Relaxed structures from a DFT study of interstitial H in amorphous In-Ga oxide (In:Ga = 3:1)

They can include metastable forms and reference structures, such as a clean host or a free molecule. Learned potentials proposed many of the starting structures, and made any amorphous part.

A periodic cell (Ga18HIn54O108, charge +1), relaxed in r2SCAN:
181
Lattice="13.2113 0 0 0 13.2113 0 0 0 13.2113" pbc="T T T"
In 10.95 6.924 0.014
In 5.141 2.664 0.07
In 6.379 7.573 0.151
O 12.379 11.534 0.242
O 1.791 12.064 0.21
O 11.651 1.137 0.425
O 1.038 1.466 0.625
O 3.119 3.67 0.553
O 12.197 8.808 0.604
In 7.785 0.406 0.721
O 9.557 3.583 0.65
In 8.493 9.988 0.651
In 5.355 11.098 0.83
O 7.742 6.071 0.9
O 1.541 6.875 1.035
In 3.363 7.869 1.034
O 12.189 5.487 1.185
In 0.722 10.52 1.223
In 2.767 0.343 1.312
O 5.938 4.036 1.375
In 10.851 12.42 1.351
O 7.269 11.648 1.57
O 5.109 6.963 1.795
Ga 12.889 1.722 1.879
O 7.522 8.473 1.865
O 4.565 9.5 1.862
O 6.635 1.574 2.009
O 10.186 7.199 1.976
O 9.242 0.171 2.235
Ga 0.308 6.235 2.232
O 4.376 12.414 2.24
Ga 2.659 3.477 2.275
In 10.702 4.544 2.299
O 9.819 10.579 2.252
H 3.214 9.876 2.365
Ga 5.142 5.28 2.464
Ga 8.474 6.727 2.492
In 11.22 9.014 2.604
O 3.663 1.876 2.721
O 2.304 10.181 2.717
O 12.186 0.178 2.823
O 11.667 2.767 2.84
O 1.105 2.709 3.038
In 7.327 3.326 2.992
O 3.415 4.972 3.022
O 8.832 4.852 3.134
O 12.874 10.396 3.077
O 12.848 7.697 3.181
In 6.059 8.903 3.305
Ga 8.497 11.811 3.31
O 1.767 12.971 3.322
In 5.449 0.626 3.451
O 0.788 5.341 3.785
O 6.201 4.889 3.912
In 10.623 1.093 4.093
In 3.273 11.582 4.073
O 8.175 7.282 4.238
O 2.841 7.877 4.226
In 1.079 8.988 4.162
In 0.005 12.142 4.188
O 8.847 2.333 4.269
In 2.395 1.506 4.407
O 11.286 5.066 4.401
O 7.823 10.098 4.431
O 7.09 12.724 4.36
O 9.871 12.295 4.478
In 12.984 3.63 4.604
O 10.705 8.7 4.652
O 4.902 10.391 4.683
O 6.032 2.202 4.798
In 2.58 5.821 4.779
O 5.587 7.623 4.826
In 11.893 6.98 5.017
O 3.916 0.146 5.123
Ga 8.938 8.72 5.093
O 1.46 10.891 5.276
In 9.722 3.952 5.426
O 3.091 3.718 5.495
In 6.872 6.145 5.483
O 11.41 2.542 5.603
O 12.123 12.997 5.687
In 7.702 1.191 5.753
O 1.032 2.044 5.816
Ga 4.883 3.232 5.807
O 0.41 7.844 5.794
In 4.159 8.637 5.822
In 6.663 11.144 5.917
O 8.708 5.52 6.481
In 10.289 12.019 6.462
O 0.553 4.545 6.567
O 5.832 4.572 6.586
O 3.2 6.637 6.681
O 9.422 0.618 6.808
O 8.898 8.389 6.942
O 8.477 2.887 6.996
O 11.332 6.35 6.964
O 6.342 13.063 6.974
In 12.7 1.233 7.075
Ga 1.925 3.301 7.123
In 4.303 0.172 7.32
O 4.258 2.2 7.269
O 5.688 9.755 7.265
O 2.996 9.281 7.411
In 1.402 10.952 7.372
O 8.339 11.22 7.433
In 1.531 7.831 7.497
O 6.355 6.847 7.617
Ga 9.684 6.834 7.674
Ga 12.65 5.355 7.76
O 11.273 10.897 7.812
O 3.273 11.737 7.783
In 4.585 5.672 7.953
In 7.645 4.457 8.111
O 0.481 12.699 8.203
Ga 9.59 1.83 8.278
Ga 6.55 8.479 8.348
O 1.025 2.148 8.43
O 0.362 9.444 8.408
O 2.944 4.239 8.486
O 11.41 1.805 8.583
In 9.599 9.836 8.559
Ga 4.191 10.304 8.695
O 0.543 6.518 8.765
In 7.256 12.586 8.835
O 11.894 4.5 9.136
O 8.897 5.929 9.149
O 5.886 4.312 9.199
O 10.488 7.942 9.206
In 4.412 2.714 9.34
Ga 1.564 0.431 9.525
O 8.819 0.626 9.516
O 5.36 11.639 9.491
O 3.399 0.787 9.576
O 8.816 3.221 9.565
O 7.858 9.019 9.584
In 12.475 11.355 9.618
O 6.037 1.272 9.726
O 5.253 8.826 9.693
In 12.52 8.073 9.765
O 4.071 6.308 9.938
In 12.788 2.78 10.026
In 2.034 5.484 10.088
O 3.051 9.742 10.163
In 10.225 4.588 10.319
O 10.431 10.653 10.338
O 1.208 12.088 10.638
Ga 3.727 8.042 10.734
In 8.791 7.46 10.761
O 7.662 11.882 10.809
In 7.647 1.993 10.904
In 6.369 10.271 10.864
O 11.753 12.917 10.901
O 0.882 1.419 11.025
O 1.942 7.352 10.991
In 9.682 12.561 11.046
In 4.859 0.079 11.109
O 1.061 4.042 11.074
In 5.627 5.194 11.073
O 12.928 9.66 11.104
O 4.282 3.521 11.341
O 11.226 3.118 11.428
O 6.913 6.757 11.481
O 12.243 6.939 11.565
In 2.479 10.885 11.755
O 7.108 3.81 11.998
O 9.591 5.737 11.962
In 2.168 2.7 12.209
O 4.564 11.463 12.154
O 9.075 1.139 12.337
In 11.211 10.055 12.253
O 4.415 7.732 12.439
In 0.062 13.19 12.356
O 6.347 1.018 12.464
In 0.642 7.863 12.529
O 9.594 8.562 12.474
O 3.658 1.133 12.701
Ga 10.469 2.289 12.843
O 6.66 9.665 12.816
O 9.692 11.52 12.946
Ga 8.322 4.742 13.027
O 2.006 9.35 13.206

A periodic cell (Ga18HIn54O108, charge +1), relaxed in HSE06:
181
Lattice="13.2113 0 0 0 13.2113 0 0 0 13.2113" pbc="T T T"
In 5.096 2.706 0.019
In 10.955 6.948 0.003
In 6.377 7.583 0.143
O 1.798 12.059 0.235
O 12.384 11.532 0.251
O 11.647 1.127 0.422
O 1.031 1.448 0.633
O 9.584 3.597 0.617
O 3.07 3.668 0.559
O 12.199 8.819 0.594
In 7.769 0.43 0.745
In 8.494 9.989 0.656
In 5.362 11.094 0.84
O 7.734 6.075 0.884
O 1.546 6.899 1.042
In 3.368 7.883 0.996
O 12.18 5.517 1.196
In 0.725 10.522 1.228
In 2.776 0.339 1.312
In 10.85 12.411 1.338
O 5.915 3.992 1.372
O 7.271 11.663 1.554
O 5.075 6.925 1.731
Ga 12.883 1.701 1.88
O 10.168 7.245 1.94
O 7.498 8.481 1.858
O 4.579 9.492 1.864
O 6.687 1.564 2.09
O 9.255 0.163 2.23
Ga 0.315 6.246 2.236
O 4.382 12.42 2.249
Ga 2.656 3.462 2.291
In 10.717 4.532 2.283
O 9.817 10.584 2.259
Ga 5.142 5.266 2.441
H 3.207 9.858 2.377
Ga 8.477 6.725 2.475
In 11.227 9.016 2.596
O 3.641 1.856 2.732
O 2.308 10.164 2.724
O 12.175 0.17 2.832
O 11.666 2.762 2.817
O 1.098 2.696 3.049
In 7.34 3.342 2.988
O 3.439 4.932 3.056
O 8.854 4.855 3.08
O 12.885 10.391 3.078
O 12.85 7.697 3.189
In 6.07 8.926 3.316
Ga 8.511 11.824 3.319
O 1.758 12.952 3.333
In 5.448 0.629 3.468
O 0.805 5.329 3.775
O 6.242 4.915 3.869
In 10.601 1.11 4.044
In 3.272 11.574 4.066
O 8.168 7.279 4.221
In 1.075 8.983 4.176
In 13.209 12.13 4.193
O 8.844 2.353 4.278
O 2.825 7.873 4.271
In 2.372 1.48 4.405
O 11.292 5.055 4.402
O 7.829 10.098 4.439
O 7.095 12.72 4.374
O 9.87 12.332 4.498
In 12.986 3.625 4.605
O 10.7 8.675 4.627
O 4.902 10.395 4.685
O 6.018 2.188 4.834
In 2.587 5.813 4.78
O 5.589 7.639 4.816
In 11.885 6.974 5.015
O 3.9 0.137 5.12
Ga 8.939 8.706 5.081
O 1.464 10.881 5.283
In 9.741 3.939 5.439
O 3.087 3.71 5.533
In 6.864 6.148 5.465
O 11.412 2.512 5.563
O 12.162 12.948 5.731
In 7.704 1.194 5.752
O 1.032 2.039 5.818
Ga 4.87 3.21 5.844
O 0.389 7.84 5.793
In 4.164 8.643 5.821
In 6.681 11.141 5.927
O 8.699 5.511 6.462
In 10.296 12.042 6.474
O 0.528 4.527 6.58
O 5.819 4.583 6.561
O 3.188 6.623 6.683
O 9.379 0.601 6.843
O 8.919 8.385 6.928
O 8.499 2.89 6.994
O 11.325 6.333 6.957
O 6.343 13.05 6.985
In 12.715 1.217 7.074
Ga 1.912 3.306 7.133
In 4.309 0.154 7.292
O 4.279 2.172 7.303
O 5.693 9.764 7.259
O 3.008 9.277 7.41
In 1.407 10.952 7.377
O 8.337 11.217 7.443
In 1.532 7.834 7.473
O 6.335 6.86 7.596
Ga 9.682 6.832 7.667
Ga 12.649 5.367 7.773
O 11.254 10.909 7.825
O 3.269 11.748 7.803
In 4.583 5.669 7.941
In 7.654 4.451 8.091
O 0.49 12.681 8.24
Ga 9.586 1.821 8.292
Ga 6.537 8.482 8.341
O 1.02 2.137 8.43
O 0.374 9.432 8.38
O 2.95 4.231 8.494
O 11.413 1.813 8.555
In 9.594 9.833 8.556
Ga 4.191 10.313 8.706
O 0.554 6.532 8.762
In 7.258 12.584 8.841
O 8.899 5.922 9.135
O 5.893 4.308 9.166
O 11.896 4.512 9.15
O 10.49 7.942 9.199
In 4.412 2.709 9.357
O 8.81 0.627 9.538
O 5.366 11.635 9.508
Ga 1.565 0.428 9.555
O 3.391 0.803 9.63
O 8.811 3.215 9.559
O 7.857 9.002 9.569
In 12.451 11.368 9.618
In 12.518 8.087 9.748
O 5.255 8.841 9.688
O 6.034 1.278 9.766
O 4.085 6.312 9.927
In 12.785 2.786 10.011
In 2.053 5.485 10.087
O 3.061 9.753 10.18
In 10.214 4.574 10.309
O 10.401 10.655 10.335
Ga 3.731 8.047 10.726
O 1.211 12.1 10.684
In 8.798 7.462 10.75
O 7.659 11.877 10.804
In 7.649 1.996 10.919
In 6.384 10.266 10.858
O 11.734 12.892 10.917
O 0.842 1.422 11.033
In 5.672 5.199 11.028
O 1.964 7.332 11.013
In 4.86 0.092 11.129
O 1.085 4.03 11.051
O 12.895 9.685 11.057
In 9.665 12.547 11.056
O 4.317 3.562 11.339
O 11.213 3.097 11.404
O 6.921 6.766 11.479
O 12.257 6.98 11.567
In 2.494 10.899 11.769
O 9.613 5.752 11.939
O 7.147 3.837 11.965
In 2.114 2.687 12.236
In 11.209 10.055 12.238
O 4.558 11.499 12.186
O 9.061 1.129 12.354
O 4.43 7.8 12.426
In 0.055 13.171 12.354
O 6.333 1.058 12.5
In 0.653 7.861 12.528
O 9.597 8.568 12.459
O 3.638 1.161 12.703
Ga 10.47 2.277 12.828
O 6.672 9.675 12.808
O 9.705 11.497 12.948
Ga 8.347 4.762 13.01
O 1.988 9.361 13.195

A periodic cell (Ga18HIn54O108, charge +1), relaxed in r2SCAN:
181
Lattice="13.2113 0 0 0 13.2113 0 0 0 13.2113" pbc="T T T"
In 5.107 2.7 0.079
In 6.266 7.631 0.217
O 12.398 11.537 0.216
O 1.813 12.082 0.207
O 11.64 1.15 0.42
O 1.025 1.472 0.604
O 9.564 3.632 0.647
O 3.063 3.651 0.614
O 12.163 8.792 0.564
In 8.527 9.993 0.636
In 7.797 0.474 0.748
In 5.449 11.155 0.784
O 7.648 6.071 0.921
O 12.219 5.495 1.136
O 1.601 6.97 1.077
In 3.297 8.306 1.166
In 0.734 10.551 1.234
In 2.779 0.368 1.267
In 10.88 12.41 1.342
O 5.845 4.064 1.412
O 7.344 11.703 1.573
O 4.929 7.024 1.825
O 7.577 8.466 1.849
Ga 12.88 1.723 1.859
O 6.632 1.601 2.049
O 10.19 7.13 1.966
O 4.823 9.626 1.95
O 9.297 0.219 2.238
Ga 0.352 6.223 2.181
O 4.413 12.445 2.16
In 10.706 4.609 2.288
O 9.828 10.585 2.26
Ga 2.644 3.455 2.352
Ga 5.039 5.336 2.481
Ga 8.451 6.733 2.479
In 11.208 8.981 2.573
O 2.248 9.821 2.584
O 12.205 0.189 2.831
O 3.63 1.835 2.759
O 11.649 2.794 2.79
In 7.277 3.384 2.992
O 12.795 10.386 3.046
O 1.089 2.603 3.064
O 3.37 4.933 3.15
O 8.821 4.875 3.141
O 12.838 7.658 3.157
O 1.781 12.767 3.208
Ga 8.535 11.842 3.298
In 6.237 9.004 3.373
In 5.433 0.618 3.47
O 0.75 5.257 3.714
H 3.675 7.656 3.655
In 3.35 11.305 3.732
O 6.17 4.942 3.9
In 10.573 1.128 3.986
In 1.054 8.956 4.093
O 8.157 7.331 4.233
In 13.202 12.079 4.174
O 8.813 2.365 4.258
O 2.918 7.742 4.256
In 2.332 1.275 4.358
O 11.282 5.034 4.417
O 7.118 12.736 4.354
O 7.897 10.119 4.463
O 9.9 12.331 4.48
In 12.969 3.557 4.57
O 10.758 8.658 4.647
O 5.554 7.619 4.742
O 4.956 10.374 4.725
O 6 2.203 4.825
In 2.402 5.714 4.939
In 11.944 6.932 4.998
O 3.903 13.196 5.022
Ga 9 8.711 5.115
O 1.457 10.776 5.218
In 9.711 3.956 5.417
In 6.862 6.163 5.472
O 11.412 2.472 5.557
O 3.09 3.762 5.594
O 0.66 7.552 5.645
In 7.709 1.216 5.748
O 1.085 1.972 5.807
Ga 4.869 3.244 5.834
O 12.214 12.884 5.752
In 6.723 11.188 5.931
In 4.356 8.646 5.985
O 0.586 4.516 6.529
O 8.713 5.551 6.485
In 10.316 12.047 6.468
O 5.857 4.573 6.605
O 3.249 6.656 6.711
O 9.407 0.621 6.827
O 8.509 2.906 6.988
O 11.38 6.394 6.964
O 8.928 8.406 6.952
O 6.346 13.094 6.964
In 12.719 1.209 7.059
Ga 1.969 3.247 7.131
In 4.282 0.127 7.163
O 4.213 2.16 7.263
O 5.754 9.804 7.279
In 1.37 10.965 7.314
O 3.048 9.321 7.405
In 1.595 7.83 7.478
O 8.353 11.254 7.453
O 6.274 6.942 7.553
Ga 12.688 5.351 7.735
Ga 9.716 6.856 7.691
O 11.279 10.899 7.823
O 3.193 11.807 7.852
In 4.6 5.668 7.991
In 7.662 4.459 8.107
O 0.362 9.361 8.233
O 0.472 12.7 8.221
Ga 9.605 1.839 8.284
O 1.032 2.151 8.421
Ga 6.543 8.513 8.393
O 2.969 4.236 8.512
O 11.427 1.806 8.562
In 9.598 9.851 8.571
O 0.583 6.501 8.734
Ga 4.144 10.367 8.728
In 7.243 12.63 8.844
O 11.877 4.504 9.091
O 5.901 4.322 9.209
O 8.872 5.963 9.155
O 10.496 7.954 9.207
In 4.41 2.704 9.346
Ga 1.575 0.447 9.534
O 8.815 0.658 9.528
O 5.352 11.671 9.467
O 8.83 3.246 9.563
O 7.853 9.039 9.607
In 12.416 11.448 9.614
O 3.39 0.831 9.658
O 6.053 1.309 9.735
In 12.552 8.09 9.71
O 5.229 8.875 9.703
In 12.781 2.801 10.014
O 4.099 6.341 9.991
In 2.06 5.496 10.088
O 3.007 9.778 10.145
In 10.228 4.628 10.312
O 10.353 10.716 10.338
O 1.18 12.138 10.658
In 8.743 7.481 10.793
Ga 3.713 8.096 10.776
O 7.603 11.959 10.845
In 7.651 2.03 10.918
O 1.933 7.379 10.949
In 6.344 10.315 10.876
O 11.714 12.979 10.913
O 0.862 1.458 11.018
O 12.866 9.745 10.953
In 4.872 0.115 11.114
O 1.049 4.078 11.074
In 5.642 5.197 11.088
In 9.643 12.597 11.074
O 11.224 3.159 11.424
O 4.277 3.554 11.36
O 6.848 6.81 11.536
O 12.27 6.969 11.528
In 2.475 10.941 11.732
O 7.117 3.84 12.01
O 9.574 5.771 11.96
O 4.586 11.484 12.128
In 2.144 2.729 12.217
In 11.222 10.064 12.209
In 0.056 0.003 12.345
O 9.071 1.184 12.355
O 6.343 1.067 12.492
In 0.677 7.794 12.545
O 4.347 8.037 12.519
O 9.608 8.575 12.461
O 3.655 1.168 12.689
Ga 10.477 2.33 12.846
O 6.714 9.698 12.807
Ga 8.313 4.788 13.042
O 9.717 11.531 12.95
O 1.892 9.416 13.081
In 10.971 6.942 13.193

A periodic cell (Ga18HIn54O108, charge +1), relaxed in HSE06:
181
Lattice="13.2113 0 0 0 13.2113 0 0 0 13.2113" pbc="T T T"
In 5.066 2.736 0.032
In 6.266 7.639 0.206
O 12.405 11.539 0.23
O 1.825 12.062 0.239
O 11.635 1.145 0.419
O 1.019 1.446 0.613
O 3.023 3.65 0.603
O 9.586 3.645 0.616
O 12.162 8.81 0.563
In 8.528 9.994 0.636
In 7.781 0.495 0.763
In 5.455 11.147 0.795
O 7.647 6.077 0.9
O 1.602 6.975 1.093
O 12.213 5.523 1.155
In 3.305 8.302 1.16
In 0.734 10.539 1.242
In 2.786 0.355 1.269
In 10.876 12.406 1.331
O 5.836 4.026 1.401
O 7.344 11.72 1.552
O 4.915 6.992 1.774
O 7.561 8.474 1.839
Ga 12.875 1.706 1.862
O 10.176 7.174 1.937
O 4.834 9.608 1.94
O 6.68 1.592 2.118
O 9.304 0.214 2.229
Ga 0.352 6.234 2.202
O 4.416 12.438 2.176
Ga 2.643 3.437 2.346
In 10.715 4.598 2.272
O 9.822 10.593 2.265
Ga 5.047 5.319 2.454
Ga 8.452 6.737 2.459
In 11.211 8.987 2.57
O 2.25 9.818 2.598
O 12.193 0.185 2.839
O 3.611 1.816 2.756
O 11.651 2.794 2.773
In 7.295 3.397 2.98
O 1.083 2.605 3.068
O 8.838 4.88 3.087
O 12.801 10.387 3.05
O 3.395 4.893 3.155
O 12.837 7.664 3.166
O 1.773 12.762 3.231
Ga 8.548 11.857 3.298
In 6.238 9.007 3.375
In 5.434 0.619 3.479
O 0.77 5.259 3.729
H 3.661 7.668 3.688
In 3.342 11.305 3.737
O 6.203 4.957 3.859
In 10.559 1.149 3.95
In 1.051 8.961 4.102
O 8.135 7.329 4.215
In 13.194 12.074 4.179
O 8.816 2.387 4.264
O 2.893 7.725 4.27
In 2.316 1.269 4.353
O 11.284 5.031 4.412
O 7.123 12.729 4.361
O 7.891 10.109 4.466
O 9.897 12.367 4.494
In 12.969 3.562 4.572
O 10.741 8.633 4.625
O 5.532 7.624 4.727
O 4.946 10.374 4.722
O 5.991 2.181 4.859
In 2.445 5.687 4.924
In 11.936 6.933 5
O 3.895 13.205 5.012
Ga 8.991 8.694 5.105
O 1.452 10.776 5.232
In 9.729 3.95 5.429
O 11.416 2.457 5.525
In 6.844 6.163 5.452
O 3.094 3.747 5.624
In 7.716 1.216 5.74
O 0.613 7.599 5.655
O 1.087 1.968 5.807
O 12.247 12.847 5.789
Ga 4.865 3.215 5.874
In 6.747 11.184 5.936
In 4.378 8.66 5.996
O 0.562 4.499 6.549
O 8.695 5.543 6.466
In 10.32 12.067 6.474
O 5.842 4.583 6.583
O 3.227 6.638 6.704
O 9.374 0.609 6.849
O 8.944 8.401 6.94
O 8.53 2.908 6.982
O 11.365 6.364 6.954
O 6.351 13.078 6.968
In 4.296 0.104 7.121
In 12.735 1.196 7.06
Ga 1.948 3.254 7.143
O 4.237 2.125 7.295
O 5.77 9.811 7.267
In 1.375 10.967 7.321
O 3.069 9.307 7.418
O 6.234 6.969 7.521
In 1.593 7.833 7.453
O 8.355 11.252 7.462
Ga 9.716 6.855 7.686
Ga 12.686 5.362 7.751
O 11.259 10.914 7.831
O 3.199 11.813 7.851
In 4.593 5.669 7.976
In 7.67 4.451 8.087
O 0.384 9.361 8.226
Ga 9.602 1.83 8.292
O 0.481 12.684 8.259
O 1.027 2.139 8.422
Ga 6.533 8.518 8.39
O 11.43 1.814 8.535
O 2.976 4.228 8.516
In 9.594 9.848 8.568
O 0.59 6.518 8.733
Ga 4.136 10.374 8.748
In 7.24 12.628 8.849
O 11.882 4.519 9.113
O 8.874 5.957 9.141
O 5.907 4.324 9.174
O 10.505 7.955 9.196
In 4.413 2.698 9.358
O 8.806 0.657 9.543
O 5.352 11.668 9.482
Ga 1.574 0.445 9.568
O 8.825 3.238 9.551
O 7.854 9.021 9.593
In 12.389 11.463 9.61
O 3.374 0.859 9.729
In 12.555 8.11 9.703
O 5.233 8.891 9.704
O 6.049 1.309 9.768
In 12.775 2.807 10.002
O 4.113 6.344 9.974
In 2.077 5.494 10.085
O 3.019 9.783 10.174
In 10.214 4.613 10.302
O 10.325 10.715 10.336
O 1.193 12.152 10.707
In 8.751 7.484 10.785
Ga 3.722 8.093 10.779
O 7.597 11.955 10.838
In 7.652 2.031 10.926
O 12.836 9.777 10.913
In 6.348 10.318 10.875
O 11.695 12.953 10.93
O 0.815 1.459 11.028
O 1.078 4.061 11.05
In 5.681 5.203 11.045
O 1.961 7.351 10.977
In 4.87 0.129 11.136
In 9.626 12.581 11.08
O 11.207 3.139 11.401
O 4.316 3.584 11.351
O 6.857 6.817 11.529
O 12.289 7.018 11.539
In 2.487 10.944 11.756
O 9.6 5.787 11.939
O 7.161 3.867 11.968
In 2.099 2.707 12.233
In 11.225 10.068 12.199
O 4.587 11.514 12.157
In 0.047 13.194 12.346
O 9.057 1.173 12.366
O 9.614 8.582 12.447
O 6.33 1.106 12.519
O 4.357 8.07 12.517
In 0.702 7.772 12.559
O 3.637 1.188 12.7
Ga 10.474 2.317 12.832
O 6.723 9.708 12.799
Ga 8.336 4.807 13.022
O 9.73 11.51 12.95
O 1.882 9.411 13.088
In 10.977 6.97 13.187

A periodic cell (Ga18HIn54O108, charge +1), relaxed in r2SCAN:
181
Lattice="13.2113 0 0 0 13.2113 0 0 0 13.2113" pbc="T T T"
In 5.115 2.692 0.073
In 6.263 7.643 0.185
O 12.499 11.615 0.207
O 11.623 1.163 0.409
O 2.204 11.78 0.523
O 1.012 1.3 0.575
O 3.04 3.584 0.591
O 9.553 3.632 0.632
O 12.145 8.865 0.609
In 8.537 9.992 0.633
In 7.8 0.492 0.747
In 5.482 11.178 0.76
O 7.658 6.095 0.897
O 12.222 5.515 1.134
O 1.632 6.909 1.145
H 2.755 11.193 1.065
In 0.557 10.322 1.22
In 2.814 0.453 1.314
O 5.854 4.084 1.385
In 3.306 8.256 1.366
In 10.905 12.388 1.357
O 7.367 11.72 1.539
Ga 12.9 1.697 1.855
O 5.052 7.08 1.877
O 7.586 8.486 1.854
O 4.795 9.681 1.932
O 6.626 1.615 2.037
O 10.191 7.146 1.964
O 9.312 0.226 2.219
Ga 0.329 6.213 2.233
O 4.436 12.469 2.164
Ga 2.646 3.487 2.341
In 10.705 4.603 2.274
O 9.823 10.602 2.265
Ga 5.087 5.367 2.469
Ga 8.449 6.737 2.465
O 2.198 9.878 2.541
In 11.164 8.979 2.636
O 12.203 0.189 2.837
O 3.658 1.885 2.782
O 11.658 2.793 2.756
O 1.091 2.604 3.003
In 7.273 3.389 2.991
O 8.819 4.869 3.098
O 3.396 4.975 3.064
O 12.749 10.378 3.094
O 12.825 7.663 3.172
O 1.791 12.828 3.227
In 6.165 8.94 3.337
Ga 8.545 11.825 3.313
In 5.459 0.609 3.478
O 0.796 5.244 3.73
In 3.321 11.336 3.751
In 10.542 1.161 3.917
O 6.17 4.945 3.908
In 1.098 8.925 4.133
O 8.208 7.278 4.23
O 2.918 7.846 4.201
In 0.009 12.086 4.168
O 8.799 2.377 4.257
In 2.357 1.317 4.367
O 11.287 5.027 4.404
O 7.886 10.117 4.448
O 7.141 12.733 4.351
O 9.944 12.35 4.454
In 12.988 3.567 4.574
O 10.723 8.669 4.688
O 4.941 10.4 4.695
O 6 2.201 4.824
In 2.518 5.844 4.822
O 5.699 7.703 4.898
In 11.905 6.942 5.017
O 3.911 13.21 5.014
Ga 8.951 8.701 5.119
O 1.491 10.802 5.203
In 9.73 3.936 5.431
O 11.416 2.437 5.516
O 3.08 3.811 5.543
In 6.894 6.147 5.491
O 0.568 7.575 5.7
In 7.706 1.206 5.752
O 1.071 1.998 5.772
Ga 4.846 3.251 5.807
In 4.183 8.649 5.81
In 6.682 11.14 5.924
O 12.314 12.786 5.852
In 10.324 12.041 6.437
O 8.729 5.521 6.488
O 0.519 4.475 6.557
O 5.849 4.555 6.594
O 3.253 6.67 6.713
O 9.41 0.607 6.82
O 6.331 13.078 6.942
O 8.5 2.893 6.991
O 11.34 6.376 6.966
O 8.886 8.381 6.958
In 4.274 0.12 7.142
In 12.723 1.217 7.051
Ga 1.956 3.274 7.098
O 4.164 2.156 7.227
O 5.684 9.762 7.28
In 1.364 10.969 7.304
O 3.002 9.346 7.357
O 8.319 11.24 7.432
In 1.579 7.835 7.476
Ga 12.665 5.369 7.737
O 6.384 6.827 7.659
Ga 9.698 6.846 7.704
O 11.229 10.858 7.791
O 3.178 11.824 7.867
In 4.613 5.674 7.972
In 7.648 4.464 8.104
O 0.344 9.379 8.239
Ga 9.591 1.828 8.278
O 1.033 2.139 8.389
Ga 6.514 8.476 8.368
O 0.477 12.652 8.351
O 11.418 1.848 8.529
O 2.972 4.235 8.48
In 9.55 9.832 8.549
O 0.568 6.51 8.736
Ga 4.155 10.33 8.666
In 7.221 12.612 8.826
O 11.863 4.556 9.121
O 5.891 4.278 9.202
O 8.875 5.947 9.167
O 10.492 7.954 9.22
In 4.409 2.689 9.313
O 5.344 11.643 9.443
O 8.794 0.641 9.51
Ga 1.576 0.429 9.594
O 8.812 3.231 9.561
O 7.827 9.03 9.595
In 12.325 11.43 9.556
O 3.373 0.851 9.694
O 6.035 1.278 9.717
In 12.56 8.116 9.719
O 5.229 8.832 9.715
In 12.781 2.852 9.963
In 2.077 5.483 10.029
O 4.117 6.311 9.989
O 3.007 9.734 10.097
In 10.199 4.611 10.319
O 10.297 10.706 10.323
In 8.739 7.483 10.782
Ga 3.743 8.064 10.79
O 11.652 12.984 10.832
In 7.627 2.014 10.899
O 1.95 7.357 10.906
O 12.853 9.828 10.902
In 6.332 10.296 10.855
O 7.561 11.968 10.859
O 1.268 12.242 10.919
O 0.812 1.513 10.986
In 4.859 0.081 11.103
O 1.064 4.105 11.07
In 5.647 5.174 11.071
In 9.593 12.579 11.068
O 4.272 3.521 11.348
O 11.225 3.147 11.411
O 6.847 6.797 11.521
O 12.291 7.035 11.568
In 2.47 10.819 11.721
O 7.118 3.832 12.001
O 9.585 5.78 11.964
In 2.187 2.711 12.141
O 4.589 11.438 12.103
In 11.231 10.066 12.181
In 13.119 0.103 12.276
O 9.06 1.175 12.34
O 6.332 1.06 12.483
O 9.623 8.581 12.453
In 0.783 7.604 12.569
O 4.298 7.998 12.572
O 3.649 1.136 12.687
Ga 10.453 2.338 12.83
O 6.731 9.692 12.79
O 9.778 11.513 12.948
Ga 8.306 4.796 13.032
O 1.843 9.325 13.077
In 10.964 6.968 13.203
